Relaxed structures from a DFT study of atomic Cl adsorbed on Ir(111) precovered with 5.8 I per nm²

They can include metastable forms and reference structures, such as a clean host or a free molecule. Learned potentials proposed many of the starting structures, and made any amorphous part.

A slab (ClI6Ir96), relaxed in rev-vdW-DF2 with the first 64 atoms held:
103
Lattice="10.9144 0 0 -5.4572 9.4522 0 0 0 27.5" pbc="T T F"
Ir 1.364 0.788 6
Ir 4.093 0.788 6
Ir 6.822 0.788 6
Ir 9.55 0.788 6
Ir 0 3.151 6
Ir 2.729 3.151 6
Ir 5.457 3.151 6
Ir 8.186 3.151 6
Ir -1.364 5.514 6
Ir 1.364 5.514 6
Ir 4.093 5.514 6
Ir 6.822 5.514 6
Ir -2.729 7.877 6
Ir 0 7.877 6
Ir 2.729 7.877 6
Ir 5.457 7.877 6
Ir 0 0 8.228
Ir 2.729 0 8.228
Ir 5.457 0 8.228
Ir 8.186 0 8.228
Ir -1.364 2.363 8.228
Ir 1.364 2.363 8.228
Ir 4.093 2.363 8.228
Ir 6.822 2.363 8.228
Ir -2.729 4.726 8.228
Ir 0 4.726 8.228
Ir 2.729 4.726 8.228
Ir 5.457 4.726 8.228
Ir -4.093 7.089 8.228
Ir -1.364 7.089 8.228
Ir 1.364 7.089 8.228
Ir 4.093 7.089 8.228
Ir 0 1.575 10.456
Ir 2.729 1.575 10.456
Ir 5.457 1.575 10.456
Ir 8.186 1.575 10.456
Ir -1.364 3.938 10.456
Ir 1.364 3.938 10.456
Ir 4.093 3.938 10.456
Ir 6.822 3.938 10.456
Ir -2.729 6.301 10.456
Ir 0 6.301 10.456
Ir 2.729 6.301 10.456
Ir 5.457 6.301 10.456
Ir -4.093 8.665 10.456
Ir -1.364 8.665 10.456
Ir 1.364 8.665 10.456
Ir 4.093 8.665 10.456
Ir 1.364 0.788 12.684
Ir 4.093 0.788 12.684
Ir 6.822 0.788 12.684
Ir 9.55 0.788 12.684
Ir 0 3.151 12.684
Ir 2.729 3.151 12.684
Ir 5.457 3.151 12.684
Ir 8.186 3.151 12.684
Ir -1.364 5.514 12.684
Ir 1.364 5.514 12.684
Ir 4.093 5.514 12.684
Ir 6.822 5.514 12.684
Ir -2.729 7.877 12.684
Ir 0 7.877 12.684
Ir 2.729 7.877 12.684
Ir 5.457 7.877 12.684
Ir 5.463 0.001 14.895
Ir -1.353 2.356 14.939
Ir 1.362 2.364 14.894
Ir 4.089 2.361 14.92
Ir 6.828 2.369 14.881
Ir -2.719 4.714 14.928
Ir 0.002 4.726 14.929
Ir 2.735 4.724 14.879
Ir 5.469 4.723 14.91
Ir -4.094 7.097 14.908
Ir -1.375 7.069 14.907
Ir 1.379 7.083 14.897
Ir 4.102 7.093 14.942
Ir -2.714 9.444 14.903
Ir 2.731 9.444 14.932
Ir 5.448 9.447 14.911
Ir -0.011 1.584 17.081
Ir 2.766 1.577 17.081
Ir 5.449 1.564 17.087
Ir 8.2 1.564 17.09
Ir 1.375 3.938 17.084
Ir 4.107 3.922 17.083
Ir 6.833 3.907 17.077
Ir -2.724 6.299 17.106
Ir -0.004 6.271 17.075
Ir 2.747 6.292 17.08
Ir 5.475 6.31 17.097
Ir -4.079 8.653 17.068
Ir -1.37 8.666 17.072
Ir 1.386 8.657 17.07
Ir -1.336 3.929 17.197
Ir 4.082 8.661 17.177
I 1.434 0.848 19.301
I 6.752 2.22 19.336
I -0.01 7.877 19.313
I 2.852 4.758 19.353
I 6.805 6.265 19.458
Cl 3.903 8.636 19.529
I -1.049 3.939 19.864

A slab (ClI6Ir96), relaxed in rev-vdW-DF2 with the first 64 atoms held:
103
Lattice="10.9144 0 0 -5.4572 9.4522 0 0 0 27.5" pbc="T T F"
Ir 1.364 0.788 6
Ir 4.093 0.788 6
Ir 6.822 0.788 6
Ir 9.55 0.788 6
Ir 0 3.151 6
Ir 2.729 3.151 6
Ir 5.457 3.151 6
Ir 8.186 3.151 6
Ir -1.364 5.514 6
Ir 1.364 5.514 6
Ir 4.093 5.514 6
Ir 6.822 5.514 6
Ir -2.729 7.877 6
Ir 0 7.877 6
Ir 2.729 7.877 6
Ir 5.457 7.877 6
Ir 0 0 8.228
Ir 2.729 0 8.228
Ir 5.457 0 8.228
Ir 8.186 0 8.228
Ir -1.364 2.363 8.228
Ir 1.364 2.363 8.228
Ir 4.093 2.363 8.228
Ir 6.822 2.363 8.228
Ir -2.729 4.726 8.228
Ir 0 4.726 8.228
Ir 2.729 4.726 8.228
Ir 5.457 4.726 8.228
Ir -4.093 7.089 8.228
Ir -1.364 7.089 8.228
Ir 1.364 7.089 8.228
Ir 4.093 7.089 8.228
Ir 0 1.575 10.456
Ir 2.729 1.575 10.456
Ir 5.457 1.575 10.456
Ir 8.186 1.575 10.456
Ir -1.364 3.938 10.456
Ir 1.364 3.938 10.456
Ir 4.093 3.938 10.456
Ir 6.822 3.938 10.456
Ir -2.729 6.301 10.456
Ir 0 6.301 10.456
Ir 2.729 6.301 10.456
Ir 5.457 6.301 10.456
Ir -4.093 8.665 10.456
Ir -1.364 8.665 10.456
Ir 1.364 8.665 10.456
Ir 4.093 8.665 10.456
Ir 1.364 0.788 12.684
Ir 4.093 0.788 12.684
Ir 6.822 0.788 12.684
Ir 9.55 0.788 12.684
Ir 0 3.151 12.684
Ir 2.729 3.151 12.684
Ir 5.457 3.151 12.684
Ir 8.186 3.151 12.684
Ir -1.364 5.514 12.684
Ir 1.364 5.514 12.684
Ir 4.093 5.514 12.684
Ir 6.822 5.514 12.684
Ir -2.729 7.877 12.684
Ir 0 7.877 12.684
Ir 2.729 7.877 12.684
Ir 5.457 7.877 12.684
Ir 2.726 0.001 14.935
Ir 5.457 0.002 14.878
Ir -1.359 2.37 14.904
Ir 1.363 2.351 14.908
Ir 4.097 2.364 14.911
Ir 6.83 2.358 14.922
Ir 0.025 4.719 14.908
Ir 2.74 4.735 14.926
Ir 5.452 4.724 14.881
Ir 8.185 4.723 14.889
Ir -4.08 7.088 14.935
Ir -1.36 7.093 14.9
Ir 1.369 7.085 14.929
Ir 4.099 7.095 14.944
Ir -5.443 9.436 14.914
Ir 2.731 9.441 14.891
Ir 0.014 1.577 17.072
Ir 2.723 1.57 17.093
Ir 5.472 1.58 17.084
Ir 8.174 1.592 17.078
Ir -1.352 3.914 17.076
Ir 1.373 3.926 17.099
Ir 4.124 3.949 17.081
Ir 6.847 3.919 17.087
Ir -2.724 6.307 17.066
Ir 0.039 6.297 17.074
Ir 5.469 6.3 17.091
Ir 4.099 8.636 17.083
Ir -1.354 8.667 17.082
Ir 1.369 8.658 17.079
Ir 2.732 6.312 17.203
Ir -4.067 8.642 17.173
I 9.47 0.794 19.301
I 5.652 4.737 19.344
I -1.351 5.489 19.314
I 5.388 0.081 19.351
I 2.106 2.751 19.455
Cl -3.946 8.497 19.526
I 2.572 6.535 19.871

A slab (ClI6Ir96), relaxed in rev-vdW-DF2 with the first 64 atoms held:
103
Lattice="10.9144 0 0 -5.4572 9.4522 0 0 0 27.5" pbc="T T F"
Ir 1.364 0.788 6
Ir 4.093 0.788 6
Ir 6.822 0.788 6
Ir 9.55 0.788 6
Ir 0 3.151 6
Ir 2.729 3.151 6
Ir 5.457 3.151 6
Ir 8.186 3.151 6
Ir -1.364 5.514 6
Ir 1.364 5.514 6
Ir 4.093 5.514 6
Ir 6.822 5.514 6
Ir -2.729 7.877 6
Ir 0 7.877 6
Ir 2.729 7.877 6
Ir 5.457 7.877 6
Ir 0 0 8.228
Ir 2.729 0 8.228
Ir 5.457 0 8.228
Ir 8.186 0 8.228
Ir -1.364 2.363 8.228
Ir 1.364 2.363 8.228
Ir 4.093 2.363 8.228
Ir 6.822 2.363 8.228
Ir -2.729 4.726 8.228
Ir 0 4.726 8.228
Ir 2.729 4.726 8.228
Ir 5.457 4.726 8.228
Ir -4.093 7.089 8.228
Ir -1.364 7.089 8.228
Ir 1.364 7.089 8.228
Ir 4.093 7.089 8.228
Ir 0 1.575 10.456
Ir 2.729 1.575 10.456
Ir 5.457 1.575 10.456
Ir 8.186 1.575 10.456
Ir -1.364 3.938 10.456
Ir 1.364 3.938 10.456
Ir 4.093 3.938 10.456
Ir 6.822 3.938 10.456
Ir -2.729 6.301 10.456
Ir 0 6.301 10.456
Ir 2.729 6.301 10.456
Ir 5.457 6.301 10.456
Ir -4.093 8.665 10.456
Ir -1.364 8.665 10.456
Ir 1.364 8.665 10.456
Ir 4.093 8.665 10.456
Ir 1.364 0.788 12.684
Ir 4.093 0.788 12.684
Ir 6.822 0.788 12.684
Ir 9.55 0.788 12.684
Ir 0 3.151 12.684
Ir 2.729 3.151 12.684
Ir 5.457 3.151 12.684
Ir 8.186 3.151 12.684
Ir -1.364 5.514 12.684
Ir 1.364 5.514 12.684
Ir 4.093 5.514 12.684
Ir 6.822 5.514 12.684
Ir -2.729 7.877 12.684
Ir 0 7.877 12.684
Ir 2.729 7.877 12.684
Ir 5.457 7.877 12.684
Ir 4.11 2.346 14.904
Ir -1.362 2.363 14.929
Ir 1.364 2.357 14.896
Ir 6.833 2.375 14.904
Ir -2.71 4.721 14.915
Ir 0.008 4.715 14.936
Ir 2.727 4.729 14.892
Ir 5.449 4.72 14.905
Ir -4.084 7.086 14.897
Ir 1.363 7.107 14.902
Ir 4.085 7.077 14.939
Ir -5.455 9.447 14.879
Ir -2.725 9.442 14.93
Ir -0.011 9.441 14.903
Ir 2.739 9.451 14.894
Ir -1.36 7.069 14.964
Ir 2.75 1.538 17.073
Ir 0.004 1.561 17.083
Ir 5.452 1.582 17.072
Ir 8.213 1.596 17.071
Ir 1.361 3.917 17.058
Ir 4.114 3.938 17.077
Ir 6.825 3.917 17.081
Ir -2.703 6.296 17.095
Ir 0.027 6.31 17.114
Ir 2.729 6.319 17.112
Ir 5.422 6.293 17.081
Ir 4.098 8.643 17.086
Ir -4.083 8.657 17.08
Ir 1.369 8.665 17.059
Ir -1.333 3.924 17.192
Ir -1.372 8.645 17.19
Cl 1.468 6.401 19.197
I 6.881 0.895 19.298
I 2.811 3.081 19.31
I 6.689 5.482 19.307
I 5.425 9.391 19.347
I -1.141 3.804 19.859
I -1.589 8.489 19.852

A slab (ClI6Ir96), relaxed in rev-vdW-DF2 with the first 64 atoms held:
103
Lattice="10.9144 0 0 -5.4572 9.4522 0 0 0 27.5" pbc="T T F"
Ir 1.364 0.788 6
Ir 4.093 0.788 6
Ir 6.822 0.788 6
Ir 9.55 0.788 6
Ir 0 3.151 6
Ir 2.729 3.151 6
Ir 5.457 3.151 6
Ir 8.186 3.151 6
Ir -1.364 5.514 6
Ir 1.364 5.514 6
Ir 4.093 5.514 6
Ir 6.822 5.514 6
Ir -2.729 7.877 6
Ir 0 7.877 6
Ir 2.729 7.877 6
Ir 5.457 7.877 6
Ir 0 0 8.228
Ir 2.729 0 8.228
Ir 5.457 0 8.228
Ir 8.186 0 8.228
Ir -1.364 2.363 8.228
Ir 1.364 2.363 8.228
Ir 4.093 2.363 8.228
Ir 6.822 2.363 8.228
Ir -2.729 4.726 8.228
Ir 0 4.726 8.228
Ir 2.729 4.726 8.228
Ir 5.457 4.726 8.228
Ir -4.093 7.089 8.228
Ir -1.364 7.089 8.228
Ir 1.364 7.089 8.228
Ir 4.093 7.089 8.228
Ir 0 1.575 10.456
Ir 2.729 1.575 10.456
Ir 5.457 1.575 10.456
Ir 8.186 1.575 10.456
Ir -1.364 3.938 10.456
Ir 1.364 3.938 10.456
Ir 4.093 3.938 10.456
Ir 6.822 3.938 10.456
Ir -2.729 6.301 10.456
Ir 0 6.301 10.456
Ir 2.729 6.301 10.456
Ir 5.457 6.301 10.456
Ir -4.093 8.665 10.456
Ir -1.364 8.665 10.456
Ir 1.364 8.665 10.456
Ir 4.093 8.665 10.456
Ir 1.364 0.788 12.684
Ir 4.093 0.788 12.684
Ir 6.822 0.788 12.684
Ir 9.55 0.788 12.684
Ir 0 3.151 12.684
Ir 2.729 3.151 12.684
Ir 5.457 3.151 12.684
Ir 8.186 3.151 12.684
Ir -1.364 5.514 12.684
Ir 1.364 5.514 12.684
Ir 4.093 5.514 12.684
Ir 6.822 5.514 12.684
Ir -2.729 7.877 12.684
Ir 0 7.877 12.684
Ir 2.729 7.877 12.684
Ir 5.457 7.877 12.684
Ir 0.01 0.008 14.905
Ir 1.378 2.361 14.894
Ir 4.113 2.351 14.909
Ir 6.823 2.371 14.903
Ir 9.542 2.355 14.899
Ir -2.711 4.72 14.917
Ir 0.007 4.727 14.893
Ir 2.728 4.72 14.899
Ir 5.454 4.735 14.934
Ir -4.08 7.084 14.902
Ir 1.357 7.105 14.91
Ir 4.088 7.075 14.909
Ir -0.015 9.441 14.909
Ir 2.736 9.443 14.895
Ir -1.368 7.084 14.963
Ir -2.731 9.442 14.957
Ir 1.375 3.932 17.029
Ir 0.018 1.556 17.082
Ir 2.749 1.571 17.109
Ir 5.457 1.582 17.067
Ir 8.208 1.578 17.06
Ir -1.346 3.911 17.084
Ir 4.111 3.939 17.112
Ir 6.832 3.933 17.112
Ir -2.707 6.27 17.116
Ir 0.012 6.303 17.11
Ir 2.738 6.298 17.105
Ir 5.431 6.287 17.081
Ir 1.37 8.649 17.065
Ir -4.079 8.677 17.099
Ir 4.08 8.674 17.058
Ir -1.384 8.645 17.191
I 6.951 0.789 19.306
I 5.333 8.08 19.349
I -0.383 2.75 19.447
I 3.49 2.773 19.467
I 7.477 5.049 19.496
I 1.407 6.223 19.467
Cl -1.529 8.549 19.542

A slab (ClI6Ir96), relaxed in rev-vdW-DF2 with the first 64 atoms held:
103
Lattice="10.9144 0 0 -5.4572 9.4522 0 0 0 27.5" pbc="T T F"
Ir 1.364 0.788 6
Ir 4.093 0.788 6
Ir 6.822 0.788 6
Ir 9.55 0.788 6
Ir 0 3.151 6
Ir 2.729 3.151 6
Ir 5.457 3.151 6
Ir 8.186 3.151 6
Ir -1.364 5.514 6
Ir 1.364 5.514 6
Ir 4.093 5.514 6
Ir 6.822 5.514 6
Ir -2.729 7.877 6
Ir 0 7.877 6
Ir 2.729 7.877 6
Ir 5.457 7.877 6
Ir 0 0 8.228
Ir 2.729 0 8.228
Ir 5.457 0 8.228
Ir 8.186 0 8.228
Ir -1.364 2.363 8.228
Ir 1.364 2.363 8.228
Ir 4.093 2.363 8.228
Ir 6.822 2.363 8.228
Ir -2.729 4.726 8.228
Ir 0 4.726 8.228
Ir 2.729 4.726 8.228
Ir 5.457 4.726 8.228
Ir -4.093 7.089 8.228
Ir -1.364 7.089 8.228
Ir 1.364 7.089 8.228
Ir 4.093 7.089 8.228
Ir 0 1.575 10.456
Ir 2.729 1.575 10.456
Ir 5.457 1.575 10.456
Ir 8.186 1.575 10.456
Ir -1.364 3.938 10.456
Ir 1.364 3.938 10.456
Ir 4.093 3.938 10.456
Ir 6.822 3.938 10.456
Ir -2.729 6.301 10.456
Ir 0 6.301 10.456
Ir 2.729 6.301 10.456
Ir 5.457 6.301 10.456
Ir -4.093 8.665 10.456
Ir -1.364 8.665 10.456
Ir 1.364 8.665 10.456
Ir 4.093 8.665 10.456
Ir 1.364 0.788 12.684
Ir 4.093 0.788 12.684
Ir 6.822 0.788 12.684
Ir 9.55 0.788 12.684
Ir 0 3.151 12.684
Ir 2.729 3.151 12.684
Ir 5.457 3.151 12.684
Ir 8.186 3.151 12.684
Ir -1.364 5.514 12.684
Ir 1.364 5.514 12.684
Ir 4.093 5.514 12.684
Ir 6.822 5.514 12.684
Ir -2.729 7.877 12.684
Ir 0 7.877 12.684
Ir 2.729 7.877 12.684
Ir 5.457 7.877 12.684
Ir 5.47 0.012 14.91
Ir 10.906 -0.001 14.921
Ir 1.368 2.353 14.911
Ir 4.09 2.354 14.949
Ir 6.82 2.365 14.938
Ir 9.551 2.358 14.877
Ir -2.726 4.723 14.894
Ir 0.005 4.728 14.92
Ir 2.728 4.72 14.88
Ir 5.455 4.716 14.895
Ir -4.097 7.114 14.917
Ir -1.365 7.077 14.898
Ir 1.378 7.089 14.892
Ir 4.099 7.089 14.932
Ir -2.71 9.446 14.899
Ir 2.723 9.444 14.946
Ir 2.744 1.545 17.102
Ir -0.02 1.585 17.058
Ir 8.186 1.573 17.096
Ir 1.364 3.93 17.089
Ir 4.093 3.93 17.086
Ir 6.823 3.924 17.069
Ir -1.354 3.953 17.084
Ir -2.703 6.313 17.079
Ir 0 6.265 17.075
Ir 2.742 6.295 17.077
Ir 5.45 6.322 17.074
Ir -4.072 8.671 17.101
Ir -1.354 8.657 17.051
Ir 1.393 8.668 17.092
Ir 5.473 1.589 17.196
Ir 4.094 8.65 17.198
Cl 2.023 0.408 19.175
I -1.329 2.476 19.328
I 2.67 4.661 19.346
I 6.872 5.556 19.311
I -0.021 7.772 19.297
I 5.513 1.822 19.861
I 4.05 8.403 19.862
